Relaxed structures from a DFT study of interstitial F at the coincidence interface of Al3Sc(111) with N-terminated TiN(111)

They can include metastable forms and reference structures, such as a clean host or a free molecule. Learned potentials proposed many of the starting structures, and made any amorphous part.

A slab (Al54FN48Sc18Ti36), relaxed in r2SCAN with the first 36 atoms held:
157
Lattice="8.6688 5.0049 0 -8.6688 5.0049 0 0 0 33.49" pbc="T T F"
Ti -2.889 1.67 12.505
Ti -0.014 1.67 12.505
Ti 2.89 1.67 12.505
Ti -7.231 4.176 12.472
Ti -4.341 4.185 12.505
Ti -1.452 4.176 12.472
Ti 1.438 4.185 12.505
Ti 4.328 4.176 12.472
Ti 7.217 4.185 12.505
Ti -2.904 6.675 12.505
Ti 0.001 6.675 12.505
Ti 2.876 6.675 12.505
N -1.452 2.543 13.804
N 4.328 2.543 13.804
N -8.645 4.993 13.804
N -5.816 4.993 13.804
N -2.866 4.993 13.804
N -0.037 4.993 13.804
N 2.913 4.993 13.804
N 5.742 4.993 13.804
N 1.438 7.548 13.804
N -4.341 2.508 13.945
N 1.438 2.508 13.945
N -1.451 7.513 13.945
Al -5.83 3.368 14.939
Al -2.852 3.368 14.939
Al -0.051 3.368 14.939
Al 2.928 3.368 14.939
Al 5.728 3.368 14.939
Al -7.231 5.793 14.939
Al -1.451 5.793 14.939
Al 4.328 5.793 14.939
Al 0.038 8.373 14.939
Sc -1.452 0.84 15.127
Sc -4.341 5.845 15.127
Sc 1.438 5.845 15.127
N -0.006 0.004 6.502
N -4.341 2.507 6.503
N -1.451 2.507 6.502
N 1.439 2.507 6.503
N 4.328 2.507 6.502
N -5.786 5.009 6.502
N -2.896 5.009 6.502
N -0.006 5.009 6.502
N 2.884 5.009 6.502
N 5.773 5.009 6.502
N -1.451 7.512 6.503
N 1.439 7.512 6.502
Ti -1.451 0.839 7.33
Ti 1.439 0.838 7.332
Ti -5.785 3.341 7.332
Ti -2.895 3.341 7.332
Ti -0.006 3.341 7.332
Ti 2.884 3.341 7.332
Ti 5.773 3.341 7.332
Ti -4.341 5.843 7.33
Ti -1.451 5.843 7.332
Ti 1.439 5.843 7.33
Ti 4.328 5.843 7.332
Ti -0.006 8.346 7.332
N -2.896 1.673 8.868
N -0.007 1.673 8.868
N 2.884 1.673 8.868
N -7.23 4.176 8.867
N -4.341 4.176 8.868
N -1.451 4.176 8.866
N 1.439 4.176 8.868
N 4.328 4.176 8.866
N 7.218 4.176 8.868
N -2.896 6.678 8.868
N -0.006 6.678 8.868
N 2.883 6.678 8.868
Ti -0.008 0.007 10.025
Ti -4.341 2.508 10.033
Ti -1.451 2.506 10.025
Ti 1.439 2.508 10.033
Ti 4.328 2.506 10.025
Ti -5.783 5.011 10.025
Ti -2.897 5.012 10.025
Ti -0.004 5.011 10.025
Ti 2.882 5.012 10.025
Ti 5.775 5.011 10.025
Ti -1.451 7.513 10.033
Ti 1.439 7.511 10.025
N -1.451 0.84 11.29
N 1.438 0.844 11.277
N -5.782 3.34 11.276
N -2.9 3.34 11.276
N -0.003 3.34 11.276
N 2.879 3.34 11.277
N 5.777 3.34 11.276
N -4.341 5.845 11.29
N -1.451 5.849 11.277
N 1.438 5.845 11.29
N 4.328 5.849 11.277
N -0.01 8.345 11.277
Al -2.906 1.682 17.403
Al 0.003 1.682 17.399
Al 2.873 1.681 17.404
Sc -7.23 4.177 17.381
Al -4.342 4.164 17.4
Sc -1.452 4.178 17.387
Al 1.437 4.164 17.399
Sc 4.326 4.177 17.384
Al -2.887 6.686 17.401
Al -0.016 6.686 17.402
Al 2.891 6.687 17.404
Al -1.452 9.168 17.397
Sc 1.435 2.513 19.75
Sc -1.454 7.515 19.747
Al -0.008 0.006 19.762
Sc -4.34 2.51 19.755
Al -1.454 2.517 19.775
Al 4.327 2.515 19.779
Al -5.786 5.012 19.769
Al -2.898 5.012 19.777
Al -0.012 5.013 19.775
Al 2.881 5.011 19.774
Al 5.767 5.009 19.769
Al 1.436 7.52 19.774
Sc -1.461 0.845 22.123
Al 1.434 0.838 22.111
Al -5.788 3.341 22.128
Al -2.9 3.346 22.147
Al -0.018 3.35 22.136
Al 5.766 3.347 22.132
Al 2.883 3.353 22.131
Sc -4.348 5.838 22.149
Al -1.456 5.842 22.133
Al 4.324 5.84 22.141
Sc 1.437 5.854 22.141
Al -0.015 8.351 22.114
Sc 1.416 9.18 24.422
Al -0.018 1.669 24.48
Al 2.877 1.673 24.508
Sc -1.47 4.186 24.511
Al 1.435 4.231 24.53
Sc 4.317 4.171 24.487
Al 7.211 4.24 24.523
Al -2.908 6.699 24.497
Al 0.008 6.676 24.528
Al 5.765 6.672 24.546
Al -4.358 4.231 24.596
Al 2.867 6.686 24.568
Al -1.341 2.351 26.807
Sc 1.435 2.546 26.796
Sc -1.453 7.551 26.794
Al -5.901 5.087 26.873
Sc -4.316 2.582 26.952
Al 2.856 5.05 27.013
Al 5.778 5.038 26.992
Al 8.654 5.012 26.983
Al 0.001 5.066 26.966
Al -2.883 5.161 27.013
Al -4.343 7.486 26.981
Al 1.437 7.517 26.985
F -3.326 3.922 28.259

A slab (Al54FN48Sc18Ti36), relaxed in r2SCAN with the first 36 atoms held:
157
Lattice="8.6688 5.0049 0 -8.6688 5.0049 0 0 0 33.49" pbc="T T F"
Ti -2.889 1.67 12.505
Ti -0.014 1.67 12.505
Ti 2.89 1.67 12.505
Ti -7.231 4.176 12.472
Ti -4.341 4.185 12.505
Ti -1.452 4.176 12.472
Ti 1.438 4.185 12.505
Ti 4.328 4.176 12.472
Ti 7.217 4.185 12.505
Ti -2.904 6.675 12.505
Ti 0.001 6.675 12.505
Ti 2.876 6.675 12.505
N -1.452 2.543 13.804
N 4.328 2.543 13.804
N -8.645 4.993 13.804
N -5.816 4.993 13.804
N -2.866 4.993 13.804
N -0.037 4.993 13.804
N 2.913 4.993 13.804
N 5.742 4.993 13.804
N 1.438 7.548 13.804
N -4.341 2.508 13.945
N 1.438 2.508 13.945
N -1.451 7.513 13.945
Al -5.83 3.368 14.939
Al -2.852 3.368 14.939
Al -0.051 3.368 14.939
Al 2.928 3.368 14.939
Al 5.728 3.368 14.939
Al -7.231 5.793 14.939
Al -1.451 5.793 14.939
Al 4.328 5.793 14.939
Al 0.038 8.373 14.939
Sc -1.452 0.84 15.127
Sc -4.341 5.845 15.127
Sc 1.438 5.845 15.127
N -0.006 0.004 6.502
N -4.341 2.507 6.503
N -1.451 2.507 6.502
N 1.439 2.507 6.503
N 4.328 2.507 6.502
N -5.786 5.009 6.502
N -2.895 5.009 6.502
N -0.006 5.009 6.502
N 2.884 5.009 6.502
N 5.773 5.009 6.502
N -1.451 7.512 6.503
N 1.439 7.512 6.502
Ti -1.451 0.838 7.33
Ti 1.439 0.838 7.332
Ti -5.785 3.341 7.332
Ti -2.895 3.341 7.332
Ti -0.006 3.341 7.332
Ti 2.884 3.341 7.332
Ti 5.773 3.341 7.332
Ti -4.34 5.843 7.33
Ti -1.451 5.843 7.332
Ti 1.439 5.843 7.33
Ti 4.328 5.843 7.332
Ti -0.006 8.346 7.332
N -2.896 1.673 8.868
N -0.007 1.673 8.868
N 2.884 1.673 8.868
N -7.23 4.176 8.866
N -4.341 4.176 8.868
N -1.451 4.176 8.866
N 1.439 4.176 8.868
N 4.328 4.176 8.866
N 7.218 4.176 8.868
N -2.896 6.678 8.868
N -0.006 6.678 8.868
N 2.883 6.678 8.868
Ti -0.008 0.007 10.025
Ti -4.34 2.508 10.033
Ti -1.451 2.506 10.025
Ti 1.439 2.508 10.033
Ti 4.328 2.506 10.025
Ti -5.783 5.011 10.025
Ti -2.898 5.012 10.024
Ti -0.004 5.011 10.025
Ti 2.882 5.012 10.025
Ti 5.775 5.011 10.025
Ti -1.451 7.513 10.033
Ti 1.439 7.511 10.025
N -1.451 0.84 11.29
N 1.438 0.844 11.277
N -5.782 3.34 11.276
N -2.9 3.34 11.276
N -0.003 3.34 11.276
N 2.879 3.34 11.277
N 5.777 3.34 11.276
N -4.341 5.845 11.29
N -1.451 5.849 11.277
N 1.438 5.845 11.29
N 4.328 5.849 11.277
N -0.01 8.345 11.277
Al -2.906 1.68 17.403
Al 0.003 1.68 17.401
Al 2.873 1.68 17.403
Sc -7.231 4.176 17.383
Al -4.342 4.164 17.399
Sc -1.452 4.176 17.387
Al 1.438 4.164 17.399
Sc 4.328 4.176 17.383
Al 7.217 4.166 17.404
Al -2.886 6.686 17.401
Al -0.017 6.686 17.403
Al 2.893 6.686 17.401
Sc -4.343 2.509 19.749
Sc 1.437 2.509 19.749
Al -0.005 0.005 19.775
Al -1.453 2.51 19.773
Al 4.327 2.511 19.771
Al -5.79 5.01 19.774
Al -2.896 5.01 19.775
Al -0.011 5.009 19.776
Al 2.883 5.01 19.773
Al 5.767 5.01 19.776
Sc -1.453 7.512 19.753
Al 1.436 7.516 19.771
Sc -1.455 0.839 22.142
Al 1.438 0.841 22.128
Al -5.794 3.35 22.125
Al -2.895 3.348 22.125
Al -0.012 3.348 22.125
Al 2.886 3.35 22.125
Al 5.765 3.351 22.129
Al 4.322 5.846 22.129
Sc -4.336 5.854 22.142
Al -1.455 5.852 22.144
Sc 1.426 5.854 22.141
Al -0.005 8.356 22.128
Al -0.035 1.661 24.527
Sc -7.231 4.194 24.465
Al -4.355 4.187 24.483
Sc -1.458 4.176 24.477
Al 1.441 4.188 24.483
Sc 4.315 4.194 24.467
Al 7.211 4.203 24.545
Al -5.756 6.674 24.536
Al 2.84 6.675 24.535
Al 5.789 6.666 24.529
Al -2.926 6.677 24.574
Al 0.01 6.678 24.574
Sc -4.345 2.532 26.794
Sc 1.425 2.531 26.796
Al -1.459 2.484 26.928
Al -3.018 5.009 26.916
Al 0.096 5.007 26.919
Sc -1.461 7.538 26.887
Al -0.036 0.049 27.002
Al 4.29 2.53 26.972
Al -5.779 5.05 27.011
Al 2.855 5.054 27.003
Al 5.783 5.053 27.004
Al 1.461 7.539 26.973
F -1.449 5.688 28.01

A slab (Al54FN48Sc18Ti36), relaxed in r2SCAN with the first 36 atoms held:
157
Lattice="8.6688 5.0049 0 -8.6688 5.0049 0 0 0 33.49" pbc="T T F"
Ti -2.889 1.67 12.505
Ti -0.014 1.67 12.505
Ti 2.89 1.67 12.505
Ti -7.231 4.176 12.472
Ti -4.341 4.185 12.505
Ti -1.452 4.176 12.472
Ti 1.438 4.185 12.505
Ti 4.328 4.176 12.472
Ti 7.217 4.185 12.505
Ti -2.904 6.675 12.505
Ti 0.001 6.675 12.505
Ti 2.876 6.675 12.505
N -1.452 2.543 13.804
N 4.328 2.543 13.804
N -8.645 4.993 13.804
N -5.816 4.993 13.804
N -2.866 4.993 13.804
N -0.037 4.993 13.804
N 2.913 4.993 13.804
N 5.742 4.993 13.804
N 1.438 7.548 13.804
N -4.341 2.508 13.945
N 1.438 2.508 13.945
N -1.451 7.513 13.945
Al -5.83 3.368 14.939
Al -2.852 3.368 14.939
Al -0.051 3.368 14.939
Al 2.928 3.368 14.939
Al 5.728 3.368 14.939
Al -7.231 5.793 14.939
Al -1.451 5.793 14.939
Al 4.328 5.793 14.939
Al 0.038 8.373 14.939
Sc -1.452 0.84 15.127
Sc -4.341 5.845 15.127
Sc 1.438 5.845 15.127
N -0.006 0.004 6.502
N -4.341 2.507 6.503
N -1.451 2.507 6.502
N 1.439 2.507 6.503
N 4.328 2.507 6.502
N -5.786 5.009 6.502
N -2.896 5.009 6.502
N -0.006 5.009 6.502
N 2.884 5.009 6.502
N 5.773 5.009 6.502
N -1.451 7.512 6.503
N 1.439 7.512 6.502
Ti -1.451 0.838 7.33
Ti 1.439 0.838 7.332
Ti -5.786 3.341 7.332
Ti -2.895 3.341 7.332
Ti -0.006 3.341 7.332
Ti 2.884 3.341 7.332
Ti 5.773 3.341 7.332
Ti -4.341 5.843 7.33
Ti -1.451 5.843 7.332
Ti 1.439 5.843 7.33
Ti 4.328 5.843 7.332
Ti -0.006 8.346 7.332
N -2.896 1.673 8.868
N -0.007 1.673 8.868
N 2.884 1.673 8.868
N -7.23 4.176 8.866
N -4.341 4.176 8.868
N -1.451 4.176 8.866
N 1.439 4.176 8.868
N 4.328 4.176 8.866
N 7.218 4.176 8.868
N -2.896 6.678 8.868
N -0.006 6.678 8.868
N 2.883 6.678 8.868
Ti -0.008 0.007 10.025
Ti -4.341 2.508 10.033
Ti -1.451 2.506 10.025
Ti 1.439 2.508 10.033
Ti 4.328 2.506 10.025
Ti -5.783 5.011 10.025
Ti -2.898 5.012 10.025
Ti -0.004 5.011 10.025
Ti 2.882 5.012 10.025
Ti 5.775 5.011 10.025
Ti -1.451 7.513 10.033
Ti 1.439 7.511 10.025
N -1.451 0.84 11.29
N 1.438 0.844 11.277
N -5.782 3.34 11.276
N -2.9 3.34 11.277
N -0.003 3.34 11.276
N 2.879 3.34 11.277
N 5.777 3.34 11.276
N -4.341 5.845 11.29
N -1.451 5.849 11.277
N 1.438 5.845 11.29
N 4.328 5.849 11.277
N -0.01 8.345 11.277
Al -2.905 1.681 17.402
Al 0.004 1.682 17.4
Al 2.876 1.681 17.407
Sc -7.229 4.177 17.384
Al -4.341 4.164 17.399
Sc -1.451 4.177 17.387
Al 1.438 4.164 17.4
Sc 4.328 4.177 17.381
Al -2.886 6.686 17.4
Al -0.015 6.685 17.403
Al 2.893 6.685 17.402
Al -1.451 9.167 17.397
Sc -4.341 2.513 19.75
Sc -1.45 7.514 19.747
Al -0.004 0.004 19.768
Al -1.451 2.516 19.775
Sc 1.435 2.509 19.755
Al 4.329 2.514 19.773
Al -5.787 5.01 19.774
Al -2.894 5.012 19.773
Al -0.008 5.011 19.777
Al 2.881 5.012 19.768
Al 5.772 5.011 19.763
Al 1.438 7.519 19.779
Sc -1.446 0.843 22.123
Al 1.438 0.832 22.139
Al -2.89 3.348 22.135
Al -0.007 3.344 22.146
Al 2.882 3.34 22.126
Al 5.777 3.345 22.114
Al -5.789 3.351 22.131
Al -1.451 5.84 22.133
Sc 1.44 5.837 22.148
Al 4.328 5.841 22.11
Sc -4.345 5.852 22.141
Al -0.004 8.35 22.133
Sc 4.34 4.173 24.421
Al -0.008 1.664 24.545
Al -4.347 4.228 24.529
Sc -1.443 4.182 24.51
Al 7.217 4.239 24.526
Al -2.919 6.674 24.528
Al -0.004 6.697 24.499
Al 2.88 6.674 24.506
Al 5.773 6.671 24.477
Sc 1.44 9.175 24.488
Al 2.892 1.679 24.569
Al 1.446 4.229 24.595
Al -1.576 2.341 26.806
Sc -4.352 2.542 26.795
Sc -1.463 7.548 26.796
Sc 1.399 2.576 26.948
Al 2.983 5.083 26.868
Al -0.024 0.03 26.991
Al 4.316 2.511 26.984
Al -5.772 5.047 27.018
Al 5.763 5.006 26.994
Al -2.919 5.062 26.96
Al -0.031 5.162 27.018
Al 1.428 7.485 26.984
F 0.404 3.913 28.255

A slab (Al54FN48Sc18Ti36), relaxed in r2SCAN with the first 36 atoms held:
157
Lattice="8.6688 5.0049 0 -8.6688 5.0049 0 0 0 33.49" pbc="T T F"
Ti -2.889 1.67 12.505
Ti -0.014 1.67 12.505
Ti 2.89 1.67 12.505
Ti -7.231 4.176 12.472
Ti -4.341 4.185 12.505
Ti -1.452 4.176 12.472
Ti 1.438 4.185 12.505
Ti 4.328 4.176 12.472
Ti 7.217 4.185 12.505
Ti -2.904 6.675 12.505
Ti 0.001 6.675 12.505
Ti 2.876 6.675 12.505
N -1.452 2.543 13.804
N 4.328 2.543 13.804
N -8.645 4.993 13.804
N -5.816 4.993 13.804
N -2.866 4.993 13.804
N -0.037 4.993 13.804
N 2.913 4.993 13.804
N 5.742 4.993 13.804
N 1.438 7.548 13.804
N -4.341 2.508 13.945
N 1.438 2.508 13.945
N -1.451 7.513 13.945
Al -5.83 3.368 14.939
Al -2.852 3.368 14.939
Al -0.051 3.368 14.939
Al 2.928 3.368 14.939
Al 5.728 3.368 14.939
Al -7.231 5.793 14.939
Al -1.451 5.793 14.939
Al 4.328 5.793 14.939
Al 0.038 8.373 14.939
Sc -1.452 0.84 15.127
Sc -4.341 5.845 15.127
Sc 1.438 5.845 15.127
N 4.337 2.506 3.851
N 4.306 2.584 4.939
N 0.009 0.019 6.468
N -1.435 2.525 6.467
N 1.555 2.572 6.548
N -5.739 5.035 6.527
N 0.015 5.042 6.52
F 2.901 4.975 6.509
N -2.947 5.055 6.515
N 1.437 7.479 6.504
N 4.329 7.47 6.526
N -1.52 7.55 6.53
N 5.717 4.973 6.556
Ti -1.43 0.857 7.312
Ti -2.877 3.353 7.327
Ti -0.005 3.355 7.335
Ti -7.212 5.845 7.332
Ti -1.482 5.867 7.345
Ti 2.882 8.34 7.35
Ti -0.013 8.372 7.326
Ti -4.339 5.748 7.529
Ti 1.342 5.914 7.456
Ti 4.424 5.902 7.496
Ti 5.851 3.393 7.556
Ti 2.805 3.3 7.659
N -2.904 1.679 8.807
N -0.018 1.669 8.825
N 2.886 1.691 8.836
N -7.237 4.186 8.825
N -4.344 4.198 8.823
N -1.443 4.171 8.825
N 1.469 4.165 8.834
N 4.318 4.175 8.846
N 7.209 4.168 8.817
N -2.901 6.684 8.846
N 0.009 6.669 8.811
N 2.882 6.673 8.835
Ti -1.469 2.497 10.028
Ti -5.801 5.044 10.045
Ti 8.645 5.003 10.026
Ti -4.352 2.545 10.065
Ti 1.421 2.489 10.075
Ti 4.345 2.511 10.113
Ti -2.88 5.024 10.053
Ti 0.007 4.984 10.059
Ti 2.901 5.024 10.072
Ti 5.761 5.002 10.079
Ti -1.433 7.482 10.055
Ti 1.451 7.524 10.063
N -1.451 0.841 11.291
N 1.42 0.836 11.289
N -2.897 3.343 11.277
N -0.012 3.327 11.284
N 2.871 3.341 11.286
N -5.783 3.355 11.282
N -4.339 5.836 11.298
N -1.438 5.842 11.286
N 1.441 5.847 11.296
N 4.33 5.87 11.291
N -2.873 8.341 11.289
N -0.013 8.345 11.277
Al -2.906 1.681 17.403
Al 0.003 1.68 17.401
Al 2.873 1.681 17.403
Sc -7.23 4.176 17.385
Al -4.341 4.165 17.401
Sc -1.451 4.177 17.385
Al 1.438 4.165 17.4
Sc 4.328 4.177 17.385
Al -2.886 6.686 17.402
Al -0.015 6.684 17.404
Al 2.893 6.686 17.401
Al -1.452 9.169 17.4
Sc -4.342 2.511 19.748
Sc 1.437 2.51 19.749
Sc -1.452 7.516 19.749
Al -0.006 0.006 19.773
Al -1.452 2.514 19.775
Al 4.327 2.514 19.775
Al -5.789 5.011 19.775
Al -2.896 5.012 19.774
Al -0.01 5.011 19.774
Al 2.884 5.011 19.774
Al 5.769 5.011 19.775
Al 1.438 7.519 19.775
Sc -1.454 0.845 22.136
Al 1.436 0.842 22.135
Al -5.79 3.348 22.133
Al -2.896 3.348 22.132
Al -0.01 3.348 22.133
Al 2.883 3.348 22.132
Al 5.768 3.348 22.132
Sc -4.344 5.85 22.137
Al -1.454 5.847 22.135
Sc 1.436 5.85 22.137
Al 4.325 5.847 22.135
Al -0.007 8.353 22.132
Al -2.877 1.668 24.537
Al -0.037 1.667 24.537
Sc -7.236 4.184 24.475
Al -4.346 4.214 24.532
Sc -1.457 4.184 24.475
Al 1.433 4.214 24.532
Sc 4.322 4.184 24.476
Al 7.212 4.214 24.532
Al -5.767 6.672 24.537
Al -2.926 6.672 24.537
Al 0.013 6.673 24.537
Al 2.853 6.672 24.537
Sc -4.349 2.524 26.819
Sc 1.43 2.524 26.819
Sc -1.459 7.529 26.818
Al -0.04 0.036 26.984
Al -1.459 2.493 26.991
Al -5.769 5.04 26.99
Al -2.93 5.041 26.984
Al 0.01 5.041 26.99
Al 2.85 5.041 26.984
Al 5.79 5.04 26.991
Al -4.349 7.498 26.991
Al 1.431 7.498 26.991

A slab (Al54N48Sc18Ti36), relaxed in r2SCAN with the first 36 atoms held:
156
Lattice="8.6688 5.0049 0 -8.6688 5.0049 0 0 0 33.49" pbc="T T F"
Ti -2.889 1.67 12.505
Ti -0.014 1.67 12.505
Ti 2.89 1.67 12.505
Ti -7.231 4.176 12.472
Ti -4.341 4.185 12.505
Ti -1.452 4.176 12.472
Ti 1.438 4.185 12.505
Ti 4.328 4.176 12.472
Ti 7.217 4.185 12.505
Ti -2.904 6.675 12.505
Ti 0.001 6.675 12.505
Ti 2.876 6.675 12.505
N -1.452 2.543 13.804
N 4.328 2.543 13.804
N -8.645 4.993 13.804
N -5.816 4.993 13.804
N -2.866 4.993 13.804
N -0.037 4.993 13.804
N 2.913 4.993 13.804
N 5.742 4.993 13.804
N 1.438 7.548 13.804
N -4.341 2.508 13.945
N 1.438 2.508 13.945
N -1.451 7.513 13.945
Al -5.83 3.368 14.939
Al -2.852 3.368 14.939
Al -0.051 3.368 14.939
Al 2.928 3.368 14.939
Al 5.728 3.368 14.939
Al -7.231 5.793 14.939
Al -1.451 5.793 14.939
Al 4.328 5.793 14.939
Al 0.038 8.373 14.939
Sc -1.452 0.84 15.127
Sc -4.341 5.845 15.127
Sc 1.438 5.845 15.127
N -4.29 7.442 3.771
N -4.311 7.495 4.862
N 0.008 0.02 6.457
N -1.433 2.515 6.455
N 1.6 2.602 6.525
N -5.739 5.035 6.519
N -2.941 5.043 6.509
N 0.037 5.043 6.517
N 5.67 4.955 6.544
N 4.321 7.444 6.521
N -1.515 7.541 6.523
N 1.441 7.458 6.503
Ti -1.447 0.844 7.285
Ti 1.463 0.854 7.306
Ti -2.883 3.333 7.311
Ti 0.016 3.359 7.302
Ti -1.47 5.854 7.333
Ti 2.881 8.325 7.327
Ti -0.007 8.365 7.311
Ti 5.844 3.383 7.538
Ti -4.33 5.738 7.52
Ti 1.358 5.907 7.508
Ti 4.391 5.881 7.531
Ti 2.824 3.319 7.681
N -0.02 1.667 8.813
N 2.888 1.705 8.835
N -7.237 4.189 8.82
N -4.345 4.197 8.817
N -1.442 4.166 8.819
N 1.466 4.164 8.835
N 7.205 4.165 8.806
N -2.899 6.678 8.842
N 0.011 6.665 8.821
N 2.879 6.682 8.845
N 5.755 6.675 8.811
N 4.323 4.173 8.857
Ti -4.357 2.541 10.046
Ti -1.467 2.497 10.016
Ti -5.806 5.04 10.045
Ti -2.879 5.022 10.048
Ti 0.01 4.979 10.044
Ti 8.644 5 10.012
Ti -1.434 7.482 10.05
Ti 1.454 7.521 10.05
Ti 1.412 2.491 10.068
Ti 4.34 2.513 10.093
Ti 2.896 5.021 10.092
Ti 5.754 5.002 10.063
N 1.417 0.838 11.284
N -2.9 3.34 11.273
N -0.017 3.326 11.282
N 2.871 3.335 11.284
N -5.783 3.355 11.281
N -4.339 5.839 11.294
N -1.438 5.841 11.283
N 1.435 5.849 11.294
N 7.215 5.843 11.286
N 4.333 5.871 11.287
N -2.873 8.339 11.286
N -0.011 8.345 11.273
Al -2.905 1.681 17.404
Al 0.003 1.681 17.401
Al 2.874 1.681 17.404
Sc -7.23 4.177 17.385
Al -4.342 4.165 17.401
Sc -1.451 4.177 17.385
Al 1.438 4.165 17.4
Sc 4.328 4.177 17.385
Al -2.886 6.686 17.401
Al -0.015 6.685 17.404
Al 2.893 6.686 17.401
Al -1.452 9.17 17.4
Sc -4.342 2.511 19.749
Sc 1.437 2.51 19.749
Sc -1.452 7.516 19.749
Al -0.006 0.006 19.773
Al -1.452 2.514 19.775
Al 4.327 2.514 19.775
Al -5.789 5.012 19.775
Al -2.895 5.012 19.774
Al -0.009 5.011 19.775
Al 2.884 5.012 19.774
Al 5.769 5.011 19.775
Al 1.438 7.518 19.775
Sc -1.454 0.845 22.136
Al 1.436 0.843 22.135
Al -5.79 3.348 22.133
Al -2.896 3.348 22.133
Al -0.01 3.348 22.133
Al 2.883 3.348 22.132
Al 5.769 3.348 22.133
Sc -4.344 5.85 22.137
Al -1.454 5.847 22.135
Al 4.325 5.847 22.135
Sc 1.436 5.85 22.137
Al -0.007 8.353 22.132
Al -2.877 1.668 24.537
Al -0.037 1.667 24.537
Sc -7.236 4.184 24.475
Al -4.346 4.214 24.532
Sc -1.457 4.184 24.475
Al 1.433 4.214 24.532
Sc 4.322 4.184 24.476
Al 7.212 4.214 24.532
Al -5.766 6.672 24.538
Al -2.926 6.672 24.537
Al 0.013 6.673 24.537
Al 2.853 6.672 24.537
Sc -4.349 2.524 26.819
Sc 1.43 2.524 26.819
Sc -1.459 7.529 26.819
Al -0.04 0.036 26.984
Al -1.459 2.494 26.991
Al -5.769 5.041 26.991
Al -2.93 5.041 26.984
Al 0.01 5.041 26.991
Al 2.85 5.041 26.984
Al 5.79 5.041 26.991
Al -4.348 7.498 26.991
Al 1.431 7.498 26.991

A slab (Al54FN48Sc18Ti36), relaxed in r2SCAN with the first 36 atoms held:
157
Lattice="8.6688 5.0049 0 -8.6688 5.0049 0 0 0 33.49" pbc="T T F"
Ti -2.889 1.67 12.505
Ti -0.014 1.67 12.505
Ti 2.89 1.67 12.505
Ti -7.231 4.176 12.472
Ti -4.341 4.185 12.505
Ti -1.452 4.176 12.472
Ti 1.438 4.185 12.505
Ti 4.328 4.176 12.472
Ti 7.217 4.185 12.505
Ti -2.904 6.675 12.505
Ti 0.001 6.675 12.505
Ti 2.876 6.675 12.505
N -1.452 2.543 13.804
N 4.328 2.543 13.804
N -8.645 4.993 13.804
N -5.816 4.993 13.804
N -2.866 4.993 13.804
N -0.037 4.993 13.804
N 2.913 4.993 13.804
N 5.742 4.993 13.804
N 1.438 7.548 13.804
N -4.341 2.508 13.945
N 1.438 2.508 13.945
N -1.451 7.513 13.945
Al -5.83 3.368 14.939
Al -2.852 3.368 14.939
Al -0.051 3.368 14.939
Al 2.928 3.368 14.939
Al 5.728 3.368 14.939
Al -7.231 5.793 14.939
Al -1.451 5.793 14.939
Al 4.328 5.793 14.939
Al 0.038 8.373 14.939
Sc -1.452 0.84 15.127
Sc -4.341 5.845 15.127
Sc 1.438 5.845 15.127
F -4.34 5.843 3.75
Ti -4.34 5.843 5.516
N 4.328 2.527 6.339
N -5.803 4.999 6.339
N -2.878 4.999 6.339
N 0.012 0.013 6.529
N -1.468 2.518 6.528
N 1.431 2.511 6.502
N -0.024 5.018 6.529
N 2.885 4.989 6.529
N 5.772 4.989 6.528
N -1.443 7.516 6.502
N 1.456 7.523 6.529
N 4.328 7.502 6.501
Ti -1.451 0.838 7.348
Ti 2.92 3.279 7.294
Ti -5.75 3.403 7.293
Ti -2.931 3.403 7.294
Ti -7.158 5.843 7.294
Ti -1.523 5.843 7.294
Ti 1.439 5.843 7.348
Ti -2.932 8.284 7.293
Ti -0.017 3.347 7.352
Ti 4.328 5.831 7.352
Ti 0.005 8.352 7.352
N 4.328 4.15 8.844
N -7.208 4.189 8.843
N -1.474 4.189 8.843
N -0.016 1.682 8.878
N 2.843 1.696 8.907
N -4.341 4.129 8.907
N 1.427 4.18 8.878
N 7.23 4.18 8.878
N -2.855 6.701 8.907
N 0.003 6.687 8.878
N 2.886 6.666 8.878
N 5.77 6.666 8.878
Ti -0.002 0.02 10.026
Ti -1.465 2.506 10.026
Ti 1.424 2.517 10.034
Ti -5.763 5.024 9.953
Ti -2.919 5.025 9.953
Ti -0.01 5.024 10.027
Ti 2.873 5.001 10.026
Ti 5.782 5.001 10.025
Ti -4.341 7.488 9.953
Ti -1.437 7.522 10.034
Ti 1.452 7.51 10.026
Ti 4.328 7.497 10.034
N -1.451 0.84 11.289
N 1.447 0.843 11.275
N -5.779 3.348 11.275
N -2.903 3.348 11.275
N -0.011 3.345 11.279
N 2.885 3.333 11.275
N 5.771 3.333 11.275
N -4.341 5.845 11.274
N -1.46 5.848 11.276
N 1.438 5.845 11.289
N 4.328 5.84 11.28
N -0.002 8.349 11.28
Al -2.905 1.682 17.404
Al 0.003 1.681 17.402
Al 2.873 1.682 17.403
Sc -7.231 4.177 17.385
Al -4.341 4.164 17.4
Sc -1.451 4.177 17.384
Al 1.438 4.164 17.4
Sc 4.328 4.177 17.384
Al -2.885 6.687 17.401
Al -0.016 6.686 17.404
Al 2.893 6.687 17.402
Al -1.452 9.169 17.4
Al -0.006 0.007 19.774
Sc -4.342 2.511 19.751
Al -1.452 2.514 19.775
Sc 1.437 2.511 19.751
Al 4.327 2.514 19.775
Al -5.789 5.011 19.774
Al -2.896 5.012 19.773
Al -0.01 5.011 19.775
Al 2.884 5.011 19.774
Al 5.769 5.011 19.775
Sc -1.452 7.516 19.751
Al 1.437 7.519 19.775
Sc -1.454 0.845 22.137
Al 1.436 0.842 22.136
Al -5.79 3.348 22.133
Al -2.896 3.348 22.133
Al -0.011 3.348 22.134
Al 2.883 3.348 22.133
Al 5.769 3.348 22.133
Sc -4.344 5.85 22.136
Al -1.454 5.847 22.136
Sc 1.436 5.85 22.137
Al 4.325 5.847 22.136
Al -0.006 8.353 22.133
Al -2.876 1.667 24.538
Al -0.037 1.667 24.538
Sc -7.236 4.184 24.476
Al -4.346 4.214 24.532
Sc -1.457 4.184 24.476
Al 1.433 4.214 24.532
Sc 4.322 4.184 24.476
Al 7.212 4.214 24.532
Al -5.766 6.672 24.538
Al -2.926 6.672 24.537
Al 0.013 6.672 24.538
Al 2.853 6.672 24.537
Sc -4.349 2.523 26.819
Sc 1.431 2.523 26.819
Sc -1.459 7.528 26.82
Al -0.04 0.036 26.984
Al -1.459 2.493 26.992
Al -5.768 5.04 26.991
Al -2.93 5.041 26.984
Al 0.011 5.04 26.991
Al 2.85 5.04 26.984
Al 5.79 5.04 26.991
Al -4.348 7.498 26.992
Al 1.431 7.498 26.992
